Relaxed structures from a DFT study of the fcc Cu(111) / 3 O atoms per nm² / fcc Cu(111) junction

They can include metastable forms and reference structures, such as a clean host or a free molecule. Learned potentials proposed many of the starting structures, and made any amorphous part.

The stack (Cu120O2), relaxed in r2SCAN under constraints:
122
Lattice="8.7589 0 0 -4.3794 7.5854 0 0 0 32" pbc="T T F"
Cu 2.92 0 6.5
Cu 7.299 0 6.5
Cu 0.73 1.264 6.5
Cu 5.109 1.264 6.5
Cu -1.46 2.528 6.5
Cu 2.92 2.528 6.5
Cu 0.73 3.793 6.5
Cu 5.109 3.793 6.5
Cu -1.46 5.057 6.5
Cu 2.92 5.057 6.5
Cu -3.65 6.321 6.5
Cu 0.73 6.321 6.5
Cu 1.46 0 8.564
Cu 5.839 0 8.564
Cu -0.73 1.264 8.564
Cu 3.65 1.264 8.564
Cu 1.46 2.528 8.564
Cu 5.839 2.528 8.564
Cu -0.73 3.793 8.564
Cu 3.65 3.793 8.564
Cu -2.92 5.057 8.564
Cu 1.46 5.057 8.564
Cu -0.73 6.321 8.564
Cu 3.65 6.321 8.564
Cu 0.014 0.003 10.629
Cu 2.203 1.259 10.626
Cu 6.58 1.265 10.607
Cu 0.023 2.527 10.62
Cu 4.386 2.531 10.606
Cu -2.179 3.795 10.603
Cu 2.199 3.799 10.629
Cu 0.004 5.05 10.645
Cu 4.379 5.07 10.619
Cu -2.185 6.313 10.645
Cu 2.191 6.325 10.625
Cu 0.004 7.579 10.611
Cu 5.121 1.258 12.649
Cu -1.41 2.537 12.643
Cu 5.115 3.825 12.64
Cu 7.316 0.007 12.68
Cu 0.78 1.262 12.7
Cu 2.941 2.533 12.681
Cu 0.759 3.785 12.719
Cu -1.457 5.035 12.724
Cu 2.915 5.085 12.697
Cu -3.647 6.328 12.719
Cu 0.723 6.307 12.695
Cu -1.447 7.56 12.696
Cu 5.922 2.65 14.57
Cu 3.595 1.164 14.701
Cu -0.594 1.267 14.698
Cu 3.601 3.902 14.699
Cu 1.42 7.477 14.7
Cu 1.475 2.537 14.817
Cu -0.685 3.819 14.815
Cu 1.458 5.05 14.822
Cu -2.899 5.098 14.816
Cu -0.731 6.295 14.824
Cu 3.669 6.329 14.816
Cu -2.906 7.569 14.823
O 6.588 1.25 15.883
O 4.376 2.534 15.882
Cu 0.731 1.248 16.948
Cu 0.732 3.801 16.942
Cu 2.916 5.041 16.948
Cu -1.443 5.075 16.941
Cu -3.632 6.32 16.942
Cu 0.725 6.273 16.949
Cu -1.489 7.551 16.949
Cu 2.8 2.518 17.066
Cu -1.389 2.62 17.063
Cu 5.165 3.893 17.065
Cu 2.984 7.468 17.065
Cu 5.042 1.134 17.194
Cu 1.473 5.042 19.046
Cu -0.717 6.335 19.04
Cu -2.933 7.585 19.046
Cu 3.616 1.248 19.122
Cu 8.023 1.252 19.084
Cu 1.425 2.523 19.064
Cu 5.844 2.527 19.116
Cu -0.727 3.81 19.069
Cu 3.648 3.778 19.085
Cu -2.897 5.063 19.069
Cu 3.67 6.285 19.067
Cu 1.47 7.545 19.125
Cu 2.182 1.258 21.145
Cu 0.002 2.525 21.139
Cu 2.192 3.781 21.135
Cu 4.394 5.045 21.139
Cu 0.011 5.057 21.12
Cu -2.178 6.32 21.12
Cu 2.206 6.3 21.145
Cu 4.386 7.571 21.136
Cu 6.578 1.253 21.158
Cu 4.384 2.519 21.158
Cu -2.178 3.791 21.153
Cu 0.005 7.575 21.161
Cu 0.746 1.256 23.2
Cu 5.125 1.256 23.2
Cu -1.444 2.52 23.2
Cu 2.935 2.52 23.2
Cu 0.746 3.784 23.2
Cu 5.125 3.784 23.2
Cu -1.444 5.048 23.2
Cu 2.935 5.048 23.2
Cu -3.634 6.313 23.2
Cu 0.746 6.313 23.2
Cu -1.444 7.577 23.2
Cu 2.935 7.577 23.2
Cu -0.714 1.256 25.265
Cu 3.665 1.256 25.265
Cu 1.476 2.52 25.265
Cu 5.855 2.52 25.265
Cu -0.714 3.784 25.265
Cu 3.665 3.784 25.265
Cu -2.904 5.048 25.265
Cu 1.476 5.048 25.265
Cu -0.714 6.313 25.265
Cu 3.665 6.313 25.265
Cu -2.904 7.577 25.265
Cu 1.476 7.577 25.265

The stack (Cu119O2), relaxed in r2SCAN under constraints:
121
Lattice="8.7589 0 0 -4.3794 7.5854 0 0 0 32" pbc="T T F"
Cu 2.92 0 6.5
Cu 7.299 0 6.5
Cu 0.73 1.264 6.5
Cu 5.109 1.264 6.5
Cu -1.46 2.528 6.5
Cu 2.92 2.528 6.5
Cu 0.73 3.793 6.5
Cu 5.109 3.793 6.5
Cu -1.46 5.057 6.5
Cu 2.92 5.057 6.5
Cu -3.65 6.321 6.5
Cu 0.73 6.321 6.5
Cu 1.46 0 8.564
Cu 5.839 0 8.564
Cu -0.73 1.264 8.564
Cu 3.65 1.264 8.564
Cu 1.46 2.528 8.564
Cu 5.839 2.528 8.564
Cu -0.73 3.793 8.564
Cu 3.65 3.793 8.564
Cu -2.92 5.057 8.564
Cu 1.46 5.057 8.564
Cu -0.73 6.321 8.564
Cu 3.65 6.321 8.564
Cu 0 0.008 10.621
Cu 2.189 1.266 10.624
Cu 6.569 1.267 10.622
Cu 0.004 2.533 10.622
Cu 4.378 2.528 10.619
Cu -2.188 3.797 10.615
Cu 2.195 3.795 10.622
Cu 0.007 5.06 10.62
Cu 4.382 5.062 10.616
Cu -2.188 6.325 10.617
Cu 2.194 6.326 10.623
Cu 0.002 7.584 10.623
Cu 2.922 0.003 12.683
Cu 7.302 0.011 12.696
Cu 0.732 1.273 12.698
Cu 5.104 1.26 12.685
Cu -1.455 2.535 12.677
Cu 2.919 2.528 12.689
Cu 0.75 3.802 12.688
Cu 5.106 3.799 12.67
Cu -1.452 5.069 12.67
Cu 2.927 5.065 12.682
Cu -3.649 6.333 12.668
Cu 0.744 6.328 12.689
Cu 5.755 2.53 14.708
Cu 3.633 3.79 14.749
Cu -0.683 3.867 14.703
Cu -2.934 5.086 14.7
Cu 1.461 0.006 14.759
Cu -0.715 1.245 14.758
Cu 3.64 1.257 14.765
Cu 1.468 2.526 14.771
Cu 1.476 5.065 14.767
Cu -0.715 6.335 14.752
Cu 3.647 6.328 14.756
Cu 1.462 7.582 14.77
O -1.606 2.795 16.036
Cu 4.323 5.025 16.776
Cu -2.129 6.354 16.787
Cu 2.209 1.229 16.86
Cu 6.551 1.171 16.933
Cu 0.097 2.496 16.934
Cu 4.357 2.472 16.856
Cu 2.209 3.762 16.86
Cu 0.063 5.047 16.856
Cu 2.212 6.29 16.857
Cu -4.359 7.554 16.858
Cu 0.022 7.553 16.857
O 6.027 4.717 17.653
Cu 2.945 2.456 18.948
Cu 2.951 4.993 18.944
Cu 0.774 6.258 18.947
Cu -1.425 7.523 18.946
Cu 0.771 1.192 18.957
Cu 5.132 1.183 18.959
Cu 7.352 2.429 19.011
Cu 0.785 3.729 18.964
Cu 5.108 3.653 19.001
Cu -1.345 4.983 18.999
Cu 5.133 6.275 18.955
Cu 2.956 7.511 18.954
Cu -0.685 1.186 21.042
Cu 3.684 1.191 21.024
Cu 1.501 2.457 21.028
Cu 5.876 2.451 21.035
Cu -0.681 3.721 21.034
Cu 3.679 3.72 21.022
Cu -2.878 4.986 21.03
Cu 1.508 4.991 21.025
Cu 3.692 6.247 21.015
Cu -0.681 6.258 21.021
Cu -2.878 7.511 21.015
Cu 1.502 7.515 21.028
Cu 2.235 1.196 23.082
Cu 6.615 1.196 23.082
Cu 0.046 2.46 23.082
Cu 4.425 2.46 23.082
Cu -2.144 3.725 23.082
Cu 2.235 3.725 23.082
Cu 0.046 4.989 23.082
Cu 4.425 4.989 23.082
Cu -2.144 6.253 23.082
Cu 2.235 6.253 23.082
Cu -4.334 7.517 23.082
Cu 0.046 7.517 23.082
Cu 0.776 1.196 25.146
Cu 5.155 1.196 25.146
Cu -1.414 2.46 25.146
Cu 2.965 2.46 25.146
Cu 0.776 3.725 25.146
Cu 5.155 3.725 25.146
Cu -1.414 4.989 25.146
Cu 2.965 4.989 25.146
Cu -3.604 6.253 25.146
Cu 0.776 6.253 25.146
Cu -1.414 7.517 25.146
Cu 2.965 7.517 25.146

The stack (Cu119O2), relaxed in r2SCAN under constraints:
121
Lattice="8.7589 0 0 -4.3794 7.5854 0 0 0 32" pbc="T T F"
Cu 2.92 0 6.5
Cu 7.299 0 6.5
Cu 0.73 1.264 6.5
Cu 5.109 1.264 6.5
Cu -1.46 2.528 6.5
Cu 2.92 2.528 6.5
Cu 0.73 3.793 6.5
Cu 5.109 3.793 6.5
Cu -1.46 5.057 6.5
Cu 2.92 5.057 6.5
Cu -3.65 6.321 6.5
Cu 0.73 6.321 6.5
Cu 1.46 0 8.564
Cu 5.839 0 8.564
Cu -0.73 1.264 8.564
Cu 3.65 1.264 8.564
Cu 1.46 2.528 8.564
Cu 5.839 2.528 8.564
Cu -0.73 3.793 8.564
Cu 3.65 3.793 8.564
Cu -2.92 5.057 8.564
Cu 1.46 5.057 8.564
Cu -0.73 6.321 8.564
Cu 3.65 6.321 8.564
Cu 0.009 0 10.617
Cu 4.389 0.003 10.622
Cu 2.2 1.263 10.623
Cu 6.577 1.268 10.621
Cu 0.007 2.526 10.622
Cu 4.387 2.532 10.622
Cu -2.18 3.795 10.623
Cu 2.197 3.79 10.621
Cu 0.009 5.055 10.622
Cu 4.389 5.058 10.617
Cu -2.177 6.322 10.62
Cu 2.2 6.322 10.616
Cu 2.941 0 12.698
Cu 7.322 0.008 12.673
Cu 0.749 1.263 12.682
Cu 5.123 1.277 12.685
Cu -1.445 2.537 12.689
Cu 2.935 2.521 12.689
Cu 0.743 3.782 12.685
Cu 5.128 3.796 12.682
Cu -1.439 5.059 12.698
Cu 2.942 5.051 12.673
Cu -3.624 6.322 12.67
Cu 0.748 6.322 12.678
Cu 5.892 0.073 14.706
Cu 1.513 4.987 14.706
Cu 3.69 6.323 14.702
Cu 1.473 0.003 14.758
Cu -0.716 1.284 14.751
Cu 3.651 1.269 14.77
Cu 1.466 2.517 14.764
Cu 5.845 2.543 14.764
Cu -0.728 3.79 14.77
Cu 3.663 3.776 14.751
Cu -2.907 5.057 14.758
Cu -0.748 6.322 14.758
O 1.019 6.323 16.035
Cu -0.003 0.064 16.785
Cu 4.376 4.997 16.785
Cu 4.301 0.068 16.934
Cu 2.148 1.265 16.856
Cu 6.529 1.314 16.857
Cu -0.041 2.529 16.859
Cu 4.338 2.532 16.859
Cu 2.15 3.747 16.857
Cu 6.527 3.795 16.856
Cu -0.079 4.993 16.934
Cu -2.231 6.323 16.857
O 3.24 6.323 17.643
Cu 0.647 1.269 18.946
Cu 2.832 2.521 18.948
Cu 7.212 2.541 18.948
Cu 5.026 3.792 18.946
Cu 2.825 0.005 18.954
Cu 7.171 0.069 18.997
Cu 5.017 1.283 18.961
Cu 0.637 3.779 18.962
Cu 2.791 4.993 18.997
Cu -1.555 5.056 18.954
Cu 0.607 6.323 19.011
Cu 5.045 6.323 18.957
Cu 1.366 0.002 21.015
Cu 5.746 0.009 21.034
Cu 3.558 1.265 21.026
Cu 7.94 1.278 21.022
Cu 1.371 2.523 21.023
Cu 5.75 2.539 21.023
Cu -0.821 3.798 21.026
Cu 3.561 3.785 21.022
Cu 1.366 5.053 21.034
Cu 5.745 5.06 21.015
Cu -0.828 6.324 21.04
Cu 3.56 6.324 21.029
Cu 4.296 0.003 23.081
Cu 8.676 0.003 23.081
Cu 2.107 1.267 23.081
Cu 6.486 1.267 23.081
Cu -0.083 2.532 23.081
Cu 4.296 2.532 23.081
Cu 2.107 3.796 23.081
Cu 6.486 3.796 23.081
Cu -0.083 5.06 23.081
Cu 4.296 5.06 23.081
Cu -2.273 6.324 23.081
Cu 2.107 6.324 23.081
Cu 2.837 0.003 25.146
Cu 7.216 0.003 25.146
Cu 0.647 1.267 25.146
Cu 5.026 1.267 25.146
Cu 2.837 2.532 25.146
Cu 7.216 2.532 25.146
Cu 0.647 3.796 25.146
Cu 5.026 3.796 25.146
Cu -1.543 5.06 25.146
Cu 2.837 5.06 25.146
Cu 0.647 6.324 25.146
Cu 5.026 6.324 25.146

The stack (Cu119O2), relaxed in r2SCAN under constraints:
121
Lattice="8.7589 0 0 -4.3794 7.5854 0 0 0 32" pbc="T T F"
Cu 2.92 0 6.5
Cu 7.299 0 6.5
Cu 0.73 1.264 6.5
Cu 5.109 1.264 6.5
Cu -1.46 2.528 6.5
Cu 2.92 2.528 6.5
Cu 0.73 3.793 6.5
Cu 5.109 3.793 6.5
Cu -1.46 5.057 6.5
Cu 2.92 5.057 6.5
Cu -3.65 6.321 6.5
Cu 0.73 6.321 6.5
Cu 1.46 0 8.564
Cu 5.839 0 8.564
Cu -0.73 1.264 8.564
Cu 3.65 1.264 8.564
Cu 1.46 2.528 8.564
Cu 5.839 2.528 8.564
Cu -0.73 3.793 8.564
Cu 3.65 3.793 8.564
Cu -2.92 5.057 8.564
Cu 1.46 5.057 8.564
Cu -0.73 6.321 8.564
Cu 3.65 6.321 8.564
Cu 4.383 0.004 10.625
Cu 2.193 1.266 10.614
Cu 6.573 1.263 10.627
Cu 0.004 2.527 10.614
Cu 4.387 2.53 10.618
Cu -2.185 3.793 10.632
Cu 2.195 3.793 10.616
Cu 0.004 5.059 10.614
Cu 4.387 5.056 10.618
Cu -2.185 6.323 10.627
Cu 2.193 6.32 10.614
Cu -4.376 7.582 10.625
Cu 2.923 0.014 12.687
Cu 0.735 1.251 12.675
Cu 5.119 1.272 12.692
Cu -1.444 2.518 12.684
Cu 2.937 2.529 12.674
Cu 0.739 3.793 12.667
Cu 5.126 3.793 12.698
Cu -1.444 5.068 12.684
Cu 2.937 5.058 12.674
Cu -3.639 6.315 12.692
Cu 0.735 6.336 12.675
Cu 2.923 7.573 12.687
Cu 1.408 2.436 14.692
Cu -0.745 3.794 14.711
Cu 3.721 3.794 14.738
Cu 1.408 5.151 14.692
Cu 5.852 0.018 14.769
Cu 8.03 1.243 14.76
Cu 3.671 1.258 14.768
Cu 5.859 2.525 14.772
Cu -2.9 5.062 14.772
Cu -0.729 6.344 14.76
Cu 3.671 6.329 14.768
Cu -2.907 7.57 14.769
O 2.028 3.794 15.923
Cu -1.433 2.481 16.814
Cu -1.434 5.107 16.814
Cu 7.353 0.004 16.867
Cu 0.782 1.217 16.862
Cu 5.171 1.268 16.864
Cu 3.009 2.458 16.942
Cu 5.171 3.794 16.873
Cu 3.009 5.13 16.942
Cu -3.589 6.32 16.864
Cu 0.781 6.371 16.862
Cu -1.406 7.584 16.867
O -0.189 3.794 17.555
Cu 4.459 0.006 18.951
Cu 2.273 1.25 18.963
Cu 6.644 1.268 18.951
Cu 0.108 2.48 18.985
Cu 4.463 2.524 18.959
Cu -2.146 3.795 18.974
Cu 2.302 3.795 19.006
Cu 0.108 5.109 18.985
Cu 4.463 5.065 18.959
Cu -2.115 6.321 18.951
Cu 2.273 6.339 18.963
Cu -4.3 7.583 18.951
Cu 5.913 0.009 21.024
Cu -0.655 1.26 21.019
Cu 3.724 1.267 21.028
Cu 1.535 2.526 21.031
Cu 5.915 2.529 21.021
Cu -0.658 3.795 21.027
Cu 3.73 3.795 21.04
Cu -2.844 5.061 21.021
Cu 1.535 5.065 21.031
Cu -0.655 6.33 21.019
Cu 3.724 6.323 21.028
Cu -2.846 7.581 21.024
Cu 2.981 0.003 23.082
Cu 7.361 0.003 23.082
Cu 0.792 1.267 23.082
Cu 5.171 1.267 23.082
Cu -1.398 2.531 23.082
Cu 2.981 2.531 23.082
Cu 0.792 3.796 23.082
Cu 5.171 3.796 23.082
Cu -1.398 5.06 23.082
Cu 2.981 5.06 23.082
Cu -3.588 6.324 23.082
Cu 0.792 6.324 23.082
Cu 0.062 0.003 25.146
Cu 4.441 0.003 25.146
Cu 2.251 1.267 25.146
Cu 6.631 1.267 25.146
Cu 0.062 2.531 25.146
Cu 4.441 2.531 25.146
Cu -2.128 3.796 25.146
Cu 2.251 3.796 25.146
Cu 0.062 5.06 25.146
Cu 4.441 5.06 25.146
Cu -2.128 6.324 25.146
Cu 2.251 6.324 25.146

The stack (Cu119O2), relaxed in r2SCAN under constraints:
121
Lattice="8.7589 0 0 -4.3794 7.5854 0 0 0 32" pbc="T T F"
Cu 2.92 0 6.5
Cu 7.299 0 6.5
Cu 0.73 1.264 6.5
Cu 5.109 1.264 6.5
Cu -1.46 2.528 6.5
Cu 2.92 2.528 6.5
Cu 0.73 3.793 6.5
Cu 5.109 3.793 6.5
Cu -1.46 5.057 6.5
Cu 2.92 5.057 6.5
Cu -3.65 6.321 6.5
Cu 0.73 6.321 6.5
Cu 1.46 0 8.564
Cu 5.839 0 8.564
Cu -0.73 1.264 8.564
Cu 3.65 1.264 8.564
Cu 1.46 2.528 8.564
Cu 5.839 2.528 8.564
Cu -0.73 3.793 8.564
Cu 3.65 3.793 8.564
Cu -2.92 5.057 8.564
Cu 1.46 5.057 8.564
Cu -0.73 6.321 8.564
Cu 3.65 6.321 8.564
Cu 4.384 0.003 10.616
Cu 2.195 1.265 10.614
Cu 6.576 1.265 10.619
Cu 0.003 2.529 10.631
Cu 4.386 2.529 10.617
Cu -2.183 3.793 10.619
Cu 2.195 3.794 10.614
Cu 0.004 5.06 10.624
Cu 4.384 5.055 10.616
Cu -2.185 6.32 10.625
Cu 2.194 6.324 10.625
Cu -4.375 7.583 10.624
Cu 7.31 0.006 12.69
Cu 0.744 1.255 12.679
Cu 5.126 1.266 12.679
Cu -1.447 2.53 12.698
Cu 2.93 2.53 12.671
Cu 0.744 3.805 12.679
Cu 5.126 3.793 12.679
Cu -1.449 5.054 12.69
Cu 2.927 5.068 12.678
Cu -3.644 6.31 12.685
Cu 0.736 6.335 12.685
Cu -1.452 7.577 12.678
Cu 3.603 1.184 14.704
Cu 1.441 2.531 14.704
Cu 3.603 3.878 14.704
Cu 5.864 0.001 14.768
Cu -0.712 1.262 14.765
Cu 5.898 2.531 14.751
Cu -0.712 3.8 14.765
Cu -2.895 5.061 14.768
Cu 1.467 5.083 14.754
Cu -0.712 6.31 14.767
Cu 3.668 6.337 14.767
Cu -2.912 7.564 14.754
O 4.146 2.531 15.993
Cu 0.771 1.203 16.788
Cu 0.771 3.86 16.788
Cu 7.372 0.006 16.86
Cu 5.214 1.203 16.936
Cu -1.387 2.532 16.859
Cu 5.214 3.86 16.936
Cu -1.387 5.057 16.86
Cu 2.991 5.113 16.861
Cu -3.576 6.324 16.862
Cu 0.803 6.324 16.862
Cu -1.388 7.536 16.861
O 1.854 2.532 17.714
Cu 0.122 0 18.954
Cu 2.382 1.186 19.011
Cu 6.7 1.263 18.955
Cu 0.093 2.532 18.966
Cu 4.547 2.532 19.019
Cu -2.059 3.801 18.955
Cu 2.382 3.878 19.011
Cu 0.122 5.064 18.954
Cu 4.518 5.082 18.967
Cu -2.062 6.312 18.954
Cu 2.318 6.337 18.954
Cu 0.139 7.568 18.967
Cu 7.444 0.009 21.031
Cu 0.868 1.269 21.037
Cu 5.252 1.257 21.04
Cu -1.315 2.533 21.022
Cu 3.064 2.533 21.045
Cu 0.868 3.796 21.037
Cu 5.252 3.808 21.04
Cu -1.315 5.057 21.031
Cu 3.065 5.071 21.038
Cu -3.501 6.336 21.034
Cu 0.879 6.315 21.034
Cu -1.314 7.58 21.038
Cu 1.61 0.005 23.09
Cu 5.989 0.005 23.09
Cu -0.58 1.269 23.09
Cu 3.8 1.269 23.09
Cu 1.61 2.533 23.09
Cu 5.989 2.533 23.09
Cu -0.58 3.798 23.09
Cu 3.8 3.798 23.09
Cu -2.77 5.062 23.09
Cu 1.61 5.062 23.09
Cu -0.58 6.326 23.09
Cu 3.8 6.326 23.09
Cu 0.15 0.005 25.154
Cu 4.529 0.005 25.154
Cu 2.34 1.269 25.154
Cu 6.719 1.269 25.154
Cu 0.15 2.533 25.154
Cu 4.529 2.533 25.154
Cu -2.04 3.798 25.154
Cu 2.34 3.798 25.154
Cu 0.15 5.062 25.154
Cu 4.529 5.062 25.154
Cu -2.04 6.326 25.154
Cu 2.34 6.326 25.154

The stack (Cu119O2), relaxed in r2SCAN under constraints:
121
Lattice="8.7589 0 0 -4.3794 7.5854 0 0 0 32" pbc="T T F"
Cu 2.92 0 6.5
Cu 7.299 0 6.5
Cu 0.73 1.264 6.5
Cu 5.109 1.264 6.5
Cu -1.46 2.528 6.5
Cu 2.92 2.528 6.5
Cu 0.73 3.793 6.5
Cu 5.109 3.793 6.5
Cu -1.46 5.057 6.5
Cu 2.92 5.057 6.5
Cu -3.65 6.321 6.5
Cu 0.73 6.321 6.5
Cu 1.46 0 8.564
Cu 5.839 0 8.564
Cu -0.73 1.264 8.564
Cu 3.65 1.264 8.564
Cu 1.46 2.528 8.564
Cu 5.839 2.528 8.564
Cu -0.73 3.793 8.564
Cu 3.65 3.793 8.564
Cu -2.92 5.057 8.564
Cu 1.46 5.057 8.564
Cu -0.73 6.321 8.564
Cu 3.65 6.321 8.564
Cu 0.011 0.001 10.613
Cu 4.394 0.001 10.621
Cu 2.203 1.266 10.615
Cu 6.579 1.268 10.621
Cu 0.011 2.533 10.615
Cu 4.394 2.531 10.626
Cu -2.182 3.799 10.623
Cu 2.2 3.791 10.622
Cu 0.01 5.06 10.625
Cu 4.388 5.055 10.623
Cu -2.178 6.324 10.62
Cu 2.198 6.319 10.623
Cu 2.948 0.007 12.671
Cu 0.76 1.272 12.667
Cu 5.136 1.267 12.701
Cu -1.442 2.545 12.675
Cu 2.948 2.53 12.681
Cu 0.749 3.801 12.685
Cu 5.13 3.794 12.7
Cu 2.935 5.048 12.69
Cu -1.442 5.067 12.69
Cu -3.626 6.319 12.674
Cu 0.747 6.322 12.705
Cu 2.939 7.584 12.668
Cu -0.672 1.329 14.673
Cu 1.491 2.538 14.736
Cu -0.723 3.821 14.75
Cu 3.714 6.252 14.712
Cu -2.873 7.576 14.716
Cu 3.679 1.27 14.761
Cu 5.854 2.547 14.771
Cu 3.663 3.786 14.774
Cu 1.461 5.048 14.778
Cu -2.903 5.063 14.774
Cu -0.722 6.335 14.775
Cu 1.443 7.58 14.753
O 7.504 0.006 15.988
Cu 2.25 1.247 16.76
Cu -0.065 2.631 16.781
Cu -2.212 6.304 16.849
Cu 6.476 1.348 16.945
Cu 4.353 2.534 16.865
Cu 2.178 3.786 16.855
Cu 6.526 3.822 16.866
Cu 4.368 5.046 16.883
Cu -0.03 5.062 16.865
Cu -0.027 7.571 16.876
Cu 2.137 6.24 16.968
O 0.588 1.073 17.739
Cu 3.615 1.234 18.953
Cu 7.905 1.221 19.049
Cu 1.431 2.517 18.978
Cu 5.772 2.51 18.978
Cu -0.794 3.765 18.958
Cu 3.593 3.767 18.954
Cu 1.4 5.011 18.969
Cu 5.785 5.021 18.956
Cu 3.593 6.25 19.012
Cu -0.774 6.282 18.955
Cu -2.938 7.47 19.013
Cu 1.393 7.54 18.992
Cu 5.039 1.227 21.044
Cu 2.859 2.49 21.027
Cu 7.223 2.497 21.047
Cu 0.662 3.749 21.028
Cu 5.04 3.757 21.038
Cu -1.524 5.015 21.032
Cu 0.662 6.275 21.046
Cu -1.513 7.544 21.035
Cu 0.669 1.222 21.057
Cu 2.848 5.012 21.056
Cu 5.048 6.275 21.051
Cu 2.846 7.538 21.053
Cu 2.112 1.224 23.098
Cu 6.491 1.224 23.098
Cu -0.078 2.488 23.098
Cu 4.302 2.488 23.098
Cu 2.112 3.752 23.098
Cu 6.491 3.752 23.098
Cu -0.078 5.016 23.098
Cu 4.302 5.016 23.098
Cu -2.268 6.281 23.098
Cu 2.112 6.281 23.098
Cu -0.078 7.545 23.098
Cu 4.302 7.545 23.098
Cu 3.572 1.224 25.163
Cu 7.951 1.224 25.163
Cu 1.382 2.488 25.163
Cu 5.761 2.488 25.163
Cu -0.808 3.752 25.163
Cu 3.572 3.752 25.163
Cu 1.382 5.016 25.163
Cu 5.761 5.016 25.163
Cu -0.808 6.281 25.163
Cu 3.572 6.281 25.163
Cu -2.997 7.545 25.163
Cu 1.382 7.545 25.163

The stack (Cu120O2), relaxed in r2SCAN under constraints:
122
Lattice="8.7589 0 0 -4.3794 7.5854 0 0 0 32" pbc="T T F"
Cu 2.92 0 6.5
Cu 7.299 0 6.5
Cu 0.73 1.264 6.5
Cu 5.109 1.264 6.5
Cu -1.46 2.528 6.5
Cu 2.92 2.528 6.5
Cu 0.73 3.793 6.5
Cu 5.109 3.793 6.5
Cu -1.46 5.057 6.5
Cu 2.92 5.057 6.5
Cu -3.65 6.321 6.5
Cu 0.73 6.321 6.5
Cu 1.46 0 8.564
Cu 5.839 0 8.564
Cu -0.73 1.264 8.564
Cu 3.65 1.264 8.564
Cu 1.46 2.528 8.564
Cu 5.839 2.528 8.564
Cu -0.73 3.793 8.564
Cu 3.65 3.793 8.564
Cu -2.92 5.057 8.564
Cu 1.46 5.057 8.564
Cu -0.73 6.321 8.564
Cu 3.65 6.321 8.564
Cu 2.205 1.268 10.624
Cu 6.576 1.254 10.615
Cu 0.014 2.525 10.606
Cu 4.396 2.53 10.625
Cu -2.182 3.796 10.611
Cu 2.212 3.792 10.615
Cu 0.011 5.061 10.611
Cu 4.395 5.061 10.63
Cu -2.186 6.336 10.623
Cu 2.198 6.316 10.626
Cu -4.372 7.584 10.624
Cu 0.007 7.584 10.63
Cu -1.444 2.517 12.643
Cu 0.767 3.793 12.645
Cu 2.937 0.01 12.71
Cu 5.128 1.25 12.692
Cu 0.758 1.255 12.677
Cu 2.964 2.529 12.693
Cu 5.133 3.807 12.697
Cu -1.46 5.093 12.655
Cu 2.955 5.054 12.692
Cu -3.634 6.331 12.71
Cu 0.739 6.326 12.696
Cu 2.93 7.567 12.691
Cu -0.763 3.885 14.579
Cu -0.669 1.161 14.699
Cu 1.556 2.443 14.702
Cu 5.77 2.521 14.705
Cu 1.539 5.134 14.705
Cu 3.682 1.249 14.811
Cu 3.692 3.798 14.811
Cu -2.914 5.084 14.805
Cu -0.721 6.35 14.805
Cu 3.683 6.307 14.811
Cu -2.887 7.57 14.815
Cu 1.469 7.573 14.81
O -1.429 2.501 15.932
O 0.771 3.781 15.927
Cu 2.261 1.225 16.938
Cu 4.422 2.504 16.939
Cu 4.416 5.062 16.931
Cu -2.175 6.34 16.93
Cu 2.227 6.291 16.938
Cu -4.342 7.526 16.937
Cu 0.014 7.577 16.931
Cu 6.534 1.125 17.067
Cu 2.361 3.773 17.068
Cu -2.228 3.888 17.061
Cu -0.028 5.158 17.062
Cu 0.114 2.378 17.215
Cu 1.475 0.013 19.03
Cu 3.697 1.259 19.038
Cu 3.665 6.299 19.037
Cu 8.046 1.212 19.129
Cu 1.533 2.507 19.128
Cu 5.879 2.509 19.08
Cu -0.703 3.786 19.116
Cu 3.723 3.782 19.063
Cu 1.491 5.034 19.081
Cu -2.891 5.073 19.065
Cu -0.725 6.323 19.065
Cu 1.467 7.537 19.065
Cu 5.131 1.243 21.129
Cu 2.958 2.516 21.143
Cu 5.137 3.784 21.135
Cu 2.945 5.039 21.129
Cu -1.445 5.051 21.149
Cu -3.634 6.317 21.112
Cu 0.741 6.301 21.135
Cu -1.445 7.58 21.113
Cu 2.929 7.556 21.142
Cu 0.752 1.247 21.157
Cu -1.441 2.511 21.155
Cu 0.753 3.777 21.154
Cu 2.197 1.249 23.194
Cu 6.577 1.249 23.194
Cu 0.007 2.514 23.194
Cu 4.387 2.514 23.194
Cu 2.197 3.778 23.194
Cu 6.577 3.778 23.194
Cu 0.007 5.042 23.194
Cu 4.387 5.042 23.194
Cu -2.182 6.306 23.194
Cu 2.197 6.306 23.194
Cu 0.007 7.571 23.194
Cu 4.387 7.571 23.194
Cu 3.657 1.249 25.258
Cu 8.036 1.249 25.258
Cu 1.467 2.514 25.258
Cu 5.847 2.514 25.258
Cu -0.723 3.778 25.258
Cu 3.657 3.778 25.258
Cu 1.467 5.042 25.258
Cu 5.847 5.042 25.258
Cu -0.723 6.306 25.258
Cu 3.657 6.306 25.258
Cu -2.912 7.571 25.258
Cu 1.467 7.571 25.258
